Relaxed structures from a DFT study of ClF3 adsorbed on bare bixbyite In2O3(111)

They can include metastable forms and reference structures, such as a clean host or a free molecule. Learned potentials proposed many of the starting structures, and made any amorphous part.

A slab (1 Cl, 3 F, 48 In and 72 O atoms), relaxed in r2SCAN+rVV10 with the first 40 atoms held:
124
Lattice="14.3236 0 0 -7.1618 12.4046 0 0 0 29" pbc="T T F"
O -0.072 6.263 5
O 1.769 9.211 5
O -1.705 9.331 5
O 3.417 6.011 5.369
O -3.668 6.436 5.37
O 0.243 12.359 5.369
O 10.505 0.03 5.508
O 8.788 2.981 5.468
O 1.933 3.287 5.507
O 5.347 3.3 5.468
O 7.343 6.12 5.468
O 9.039 9.083 5.508
In -0.003 8.268 5.784
In 6.966 1.944 5.857
In 9.152 5.06 5.857
In 5.36 5.396 5.857
In -1.804 5.543 5.966
In 3.259 8.071 5.965
In -1.462 11.191 5.966
In 10.611 2.016 6.104
In 3.6 2.203 6.105
In 1.517 5.307 6.093
In 7.268 8.181 6.105
In -3.327 8.433 6.094
In 1.802 11.065 6.093
In 0.326 2.225 6.333
In -5.4 11.005 6.333
In 5.066 11.575 6.333
O 1.904 0.682 6.372
O 12.775 1.308 6.37
O 6.798 10.41 6.373
O 5.116 0.781 6.595
O 11.085 4.04 6.595
O 5.277 7.579 6.595
O -0.346 4.232 6.854
O 3.665 9.989 6.854
O -3.326 10.585 6.854
O 1.596 7.308 7.069
O -1.633 7.364 7.07
O 0.03 10.133 7.069
O 7.208 2.198 7.967
O 5.453 5.047 7.962
O 8.804 5.155 7.955
O 10.513 1.821 8.233
O 3.49 2.387 8.242
O 7.486 8.206 8.235
O 1.93 4.864 8.368
O -3.92 8.291 8.361
O 1.972 11.642 8.362
O 0.309 1.988 8.468
O -5.6 11.141 8.465
O 5.278 11.682 8.467
In 10.531 3.994 8.747
In 2.049 0.827 8.826
In 5.362 1.278 8.782
In 12.578 1.36 8.837
In 5.6 7.132 8.755
In 6.848 10.222 8.829
In -0.003 4.132 8.973
In 7.157 4.141 8.976
In -3.59 10.332 8.967
In 3.575 10.344 8.976
In 1.734 6.908 9.114
In -2.053 7.44 9.115
In 0.303 10.447 9.117
In 8.713 1.143 9.186
In 3.793 4.282 9.187
In 8.969 6.98 9.191
O -0.314 6.278 9.48
O 1.887 8.991 9.474
O -1.579 9.528 9.471
O -1.937 3.403 9.578
O 5.175 9.036 9.584
O -3.253 12.371 9.569
O 10.845 5.884 9.712
O 3.8 6.455 9.704
O 6.85 0.06 9.759
O 5.531 3.114 10.03
O 8.862 3.24 9.986
O 7.102 6.077 9.985
O 1.635 0.907 10.874
O 12.718 0.962 10.885
O 7.126 10.546 10.876
O 0.342 4.035 11.094
O -3.857 10.078 11.079
O 3.471 10.703 11.099
O 9.068 0.766 11.313
O 3.211 4.245 11.347
O 9.2 7.485 11.356
O 0.351 10.192 11.539
In -0.33 6.042 11.615
O 1.546 6.956 11.572
O -1.914 7.579 11.57
In 2.102 9.089 11.613
In -1.796 9.658 11.607
In 10.725 6.077 11.843
In 3.695 6.277 11.833
In -3.825 12.242 11.845
In -1.505 2.96 11.859
In 5.356 9.618 11.856
In 0.022 12.326 11.91
In 11.058 0.198 12.012
In 1.793 2.72 11.986
In 8.617 9.488 11.985
In 9.059 2.895 12.062
In 5.085 3.283 12.103
In 7.356 6.336 12.086
In 0.002 -0.001 12.163
O -1.939 4.979 12.433
O 5.517 5.332 12.448
O 3.819 8.251 12.441
O -1.876 11.588 12.389
O 8.976 4.967 12.478
O 3.665 1.841 12.576
O 6.977 2.207 12.568
O 10.945 2.256 12.623
O 6.916 8.322 12.576
O -5.452 11.35 12.938
O 5.396 11.461 12.948
O 0.073 2 12.952
F 7.944 0.089 13.896
Cl 6.822 1.78 14.426
F 5.868 3.206 14.567
F 6.615 1.488 16.123

A slab (1 Cl, 3 F, 48 In and 72 O atoms), relaxed in r2SCAN+rVV10 with the first 40 atoms held:
124
Lattice="14.3236 0 0 -7.1618 12.4046 0 0 0 29" pbc="T T F"
O -0.072 6.263 5
O 1.769 9.211 5
O -1.705 9.331 5
O 3.417 6.011 5.369
O -3.668 6.436 5.37
O 0.243 12.359 5.369
O 10.505 0.03 5.508
O 8.788 2.981 5.468
O 1.933 3.287 5.507
O 5.347 3.3 5.468
O 7.343 6.12 5.468
O 9.039 9.083 5.508
In -0.003 8.268 5.784
In 6.966 1.944 5.857
In 9.152 5.06 5.857
In 5.36 5.396 5.857
In -1.804 5.543 5.966
In 3.259 8.071 5.965
In -1.462 11.191 5.966
In 10.611 2.016 6.104
In 3.6 2.203 6.105
In 1.517 5.307 6.093
In 7.268 8.181 6.105
In -3.327 8.433 6.094
In 1.802 11.065 6.093
In 0.326 2.225 6.333
In -5.4 11.005 6.333
In 5.066 11.575 6.333
O 1.904 0.682 6.372
O 12.775 1.308 6.37
O 6.798 10.41 6.373
O 5.116 0.781 6.595
O 11.085 4.04 6.595
O 5.277 7.579 6.595
O -0.346 4.232 6.854
O 3.665 9.989 6.854
O -3.326 10.585 6.854
O 1.596 7.308 7.069
O -1.633 7.364 7.07
O 0.03 10.133 7.069
O 7.242 2.183 7.945
O 5.487 5.049 7.941
O 8.804 5.154 7.951
O 10.528 1.81 8.234
O 3.473 2.373 8.229
O 7.487 8.2 8.23
O 1.925 4.862 8.345
O -3.913 8.303 8.377
O 1.979 11.647 8.36
O 0.306 1.989 8.474
O -5.601 11.171 8.481
O 5.283 11.685 8.478
In 10.517 3.996 8.736
In 5.351 1.28 8.753
In 12.585 1.358 8.807
In 5.591 7.122 8.769
In 6.852 10.207 8.8
In 2.032 0.857 8.896
In 0.016 4.136 8.983
In 7.179 4.123 8.967
In -3.589 10.345 8.985
In 3.571 10.332 8.97
In 3.827 4.295 9.105
In 1.739 6.904 9.128
In -2.042 7.432 9.13
In 0.303 10.45 9.115
In 8.717 1.137 9.184
In 8.967 6.98 9.186
O -1.942 3.401 9.544
O -0.332 6.232 9.511
O 1.875 9.012 9.457
O -1.578 9.537 9.484
O 5.183 9.04 9.57
O -3.286 12.403 9.63
O 6.823 0.052 9.709
O 10.832 5.881 9.706
O 3.807 6.457 9.707
O 5.578 3.078 9.957
O 8.886 3.208 9.983
O 7.106 6.066 9.981
O 12.776 1.003 10.902
O 7.144 10.494 10.851
O 1.576 1.026 10.984
O 0.292 3.948 11.148
O 3.33 4.163 11.139
O -3.842 10.098 11.108
O 3.5 10.671 11.096
O 9.053 0.675 11.337
O 9.186 7.489 11.346
O 1.545 6.956 11.422
O -1.908 7.58 11.572
In 2.09 9.074 11.596
In -1.768 9.662 11.625
O 0.361 10.252 11.578
In -1.652 3.027 11.728
In -0.319 6.033 11.688
In 7.063 0.066 11.84
In 10.689 6.089 11.838
In 5.336 9.549 11.84
In 3.593 6.151 11.9
In -3.836 12.277 11.888
In 11.066 0.178 11.972
In 5.204 3.205 12.049
In 8.633 9.46 11.988
In 1.92 2.912 12.057
In 8.945 2.87 12.085
In 7.312 6.309 12.087
In 7.167 12.309 12.055
O -2.003 4.973 12.393
O 3.793 8.185 12.419
O -1.884 11.594 12.439
O 6.988 2.123 12.477
O 8.944 4.964 12.462
O 5.501 5.27 12.469
O 3.685 1.864 12.62
O 10.892 2.235 12.566
O 6.914 8.308 12.583
O -5.471 11.349 12.932
O 5.414 11.447 12.904
O 0.043 2.012 13.051
F 2.207 4.78 13.377
Cl 0.557 5.786 14.283
F -0.144 2.06 14.477
F -0.784 6.619 14.905

A slab (1 Cl, 3 F, 48 In and 72 O atoms), relaxed in r2SCAN+rVV10 with the first 40 atoms held:
124
Lattice="14.3236 0 0 -7.1618 12.4046 0 0 0 29" pbc="T T F"
O -0.072 6.263 5
O 1.769 9.211 5
O -1.705 9.331 5
O 3.417 6.011 5.369
O -3.668 6.436 5.37
O 0.243 12.359 5.369
O 10.505 0.03 5.508
O 8.788 2.981 5.468
O 1.933 3.287 5.507
O 5.347 3.3 5.468
O 7.343 6.12 5.468
O 9.039 9.083 5.508
In -0.003 8.268 5.784
In 6.966 1.944 5.857
In 9.152 5.06 5.857
In 5.36 5.396 5.857
In -1.804 5.543 5.966
In 3.259 8.071 5.965
In -1.462 11.191 5.966
In 10.611 2.016 6.104
In 3.6 2.203 6.105
In 1.517 5.307 6.093
In 7.268 8.181 6.105
In -3.327 8.433 6.094
In 1.802 11.065 6.093
In 0.326 2.225 6.333
In -5.4 11.005 6.333
In 5.066 11.575 6.333
O 1.904 0.682 6.372
O 12.775 1.308 6.37
O 6.798 10.41 6.373
O 5.116 0.781 6.595
O 11.085 4.04 6.595
O 5.277 7.579 6.595
O -0.346 4.232 6.854
O 3.665 9.989 6.854
O -3.326 10.585 6.854
O 1.596 7.308 7.069
O -1.633 7.364 7.07
O 0.03 10.133 7.069
O 7.215 2.223 7.942
O 5.46 5.043 7.948
O 8.811 5.164 7.952
O 10.524 1.814 8.234
O 3.468 2.389 8.226
O 7.491 8.205 8.233
O 1.925 4.871 8.374
O -3.921 8.291 8.359
O 1.985 11.64 8.365
O 0.293 1.974 8.475
O -5.604 11.137 8.474
O 5.276 11.676 8.473
In 5.345 1.295 8.75
In 5.606 7.106 8.735
In 2.054 0.828 8.797
In 10.533 3.986 8.755
In 6.849 10.219 8.799
In 12.572 1.34 8.865
In -0.002 4.134 8.979
In 7.161 4.143 8.968
In -3.578 10.33 8.968
In 3.562 10.335 8.994
In 8.694 1.156 9.146
In 1.745 6.929 9.137
In -2.048 7.44 9.116
In 0.311 10.448 9.132
In 3.79 4.282 9.181
In 8.977 6.974 9.186
O -0.313 6.273 9.483
O 1.921 9.001 9.539
O 5.188 9.021 9.534
O -1.592 9.523 9.45
O -1.933 3.366 9.61
O -3.261 12.375 9.567
O 6.812 0.086 9.675
O 10.859 5.875 9.712
O 3.816 6.439 9.695
O 5.509 3.121 9.978
O 8.864 3.249 9.97
O 7.102 6.08 9.984
O 1.653 0.935 10.846
O 12.686 0.875 10.946
O 7.074 10.552 10.89
O 0.337 4.031 11.104
O -3.842 10.095 11.091
O 9.019 0.733 11.241
O 3.598 10.677 11.162
O 3.239 4.215 11.343
O 9.21 7.49 11.341
O 0.334 10.321 11.39
In -0.319 6.054 11.624
O 1.556 6.954 11.56
O -1.904 7.594 11.569
In -1.748 9.677 11.594
In 5.369 9.473 11.719
In 7.075 0.071 11.823
In 10.731 6.073 11.841
In 3.705 6.225 11.827
In 2.066 9.12 11.754
In -3.81 12.248 11.836
In -1.535 2.964 11.865
In 0.064 0.036 12.048
In 10.934 0.212 12.001
In 1.806 2.742 11.983
In 8.632 9.484 11.97
In 8.94 2.885 12.066
In 5.177 3.195 12.083
In 7.361 6.31 12.086
O -1.929 4.988 12.443
O 3.879 8.184 12.379
O -1.876 11.593 12.433
O 6.978 2.137 12.463
O 8.983 4.976 12.477
O 5.546 5.269 12.466
O 3.659 1.834 12.58
O 10.888 2.275 12.55
O 6.941 8.316 12.569
O 0.061 1.981 12.925
O -5.478 11.363 12.906
F 5.456 11.419 13.011
F 1.627 9.491 13.777
O 2.48 12.029 13.771
Cl 2.851 10.923 14.769
F 3.87 11.774 15.821

A slab (48 In and 72 O atoms), relaxed in r2SCAN+rVV10 with the first 40 atoms held:
120
Lattice="14.3236 0 0 -7.1618 12.4046 0 0 0 25" pbc="T T F"
O -0.072 6.263 5
O 1.769 9.211 5
O -1.705 9.331 5
O 3.417 6.011 5.369
O -3.668 6.436 5.37
O 0.243 12.359 5.369
O 10.505 0.03 5.508
O 8.788 2.981 5.468
O 1.933 3.287 5.507
O 5.347 3.3 5.468
O 7.343 6.12 5.468
O 9.039 9.083 5.508
In -0.003 8.268 5.784
In 6.966 1.944 5.857
In 9.152 5.06 5.857
In 5.36 5.396 5.857
In -1.804 5.543 5.966
In 3.259 8.071 5.965
In -1.462 11.191 5.966
In 10.611 2.016 6.104
In 3.6 2.203 6.105
In 1.517 5.307 6.093
In 7.268 8.181 6.105
In -3.327 8.433 6.094
In 1.802 11.065 6.093
In 0.326 2.225 6.333
In -5.4 11.005 6.333
In 5.066 11.575 6.333
O 1.904 0.682 6.372
O 12.775 1.308 6.37
O 6.798 10.41 6.373
O 5.116 0.781 6.595
O 11.085 4.04 6.595
O 5.277 7.579 6.595
O -0.346 4.232 6.854
O 3.665 9.989 6.854
O -3.326 10.585 6.854
O 1.596 7.308 7.069
O -1.633 7.364 7.07
O 0.03 10.133 7.069
O 7.186 2.234 7.938
O 5.438 5.033 7.948
O 8.794 5.183 7.935
O 10.52 1.816 8.229
O 3.48 2.392 8.229
O 7.494 8.205 8.227
O -3.935 8.286 8.348
O 1.985 11.636 8.338
O 1.917 4.89 8.4
O 0.269 1.958 8.489
O -5.61 11.143 8.482
O 5.298 11.681 8.472
In 5.601 7.072 8.709
In 2.067 0.842 8.768
In 5.363 1.267 8.791
In 10.527 3.986 8.752
In 6.856 10.214 8.772
In 12.542 1.321 8.931
In -0.007 4.127 8.993
In 7.148 4.154 8.964
In -3.583 10.324 8.959
In 3.574 10.357 8.966
In 8.654 1.159 9.07
In -2.057 7.428 9.112
In 0.293 10.431 9.133
In 3.774 4.283 9.208
In 1.74 6.98 9.178
In 8.972 6.97 9.178
O -1.629 9.504 9.427
O -0.318 6.272 9.49
O 5.199 8.989 9.462
O 1.983 9.058 9.595
O -3.27 12.367 9.565
O 6.826 0.038 9.713
O 12.372 3.333 9.653
O 10.852 5.87 9.707
O 3.815 6.455 9.728
O 8.853 3.332 9.948
O 5.504 3.125 9.99
O 7.09 6.091 9.981
O 1.697 0.976 10.819
O 7.031 10.546 10.911
O 12.602 0.81 11.074
O 9.02 0.886 11.076
O 0.31 4.008 11.119
O -3.868 10.112 11.088
O 3.864 10.722 11.107
O 9.187 7.498 11.336
O 0.24 10.139 11.343
O 3.232 4.219 11.36
In -0.327 6.041 11.633
O 1.531 6.962 11.596
O -1.95 7.562 11.578
In 5.378 9.286 11.575
In -1.802 9.649 11.582
In 10.72 6.071 11.838
In -3.744 12.266 11.835
In 0.127 0.085 11.913
In -1.589 2.926 11.919
In 3.605 6.257 11.854
In 2.147 9.482 11.863
In 1.811 2.766 11.998
In 8.901 2.909 12.033
In 8.625 9.488 11.963
In 0.145 12.312 11.991
In 10.672 0.18 12.086
In 5.206 3.178 12.099
In 7.344 6.282 12.082
O -1.95 4.962 12.449
O 3.786 8.257 12.446
O -1.825 11.572 12.426
O 6.994 2.101 12.492
O 8.974 4.99 12.494
O 5.499 5.299 12.462
O 3.656 1.841 12.6
O 6.926 8.299 12.574
O 10.823 2.24 12.652
O 0.063 1.956 12.924
O -5.501 11.386 12.872
O 1.974 11.391 12.984
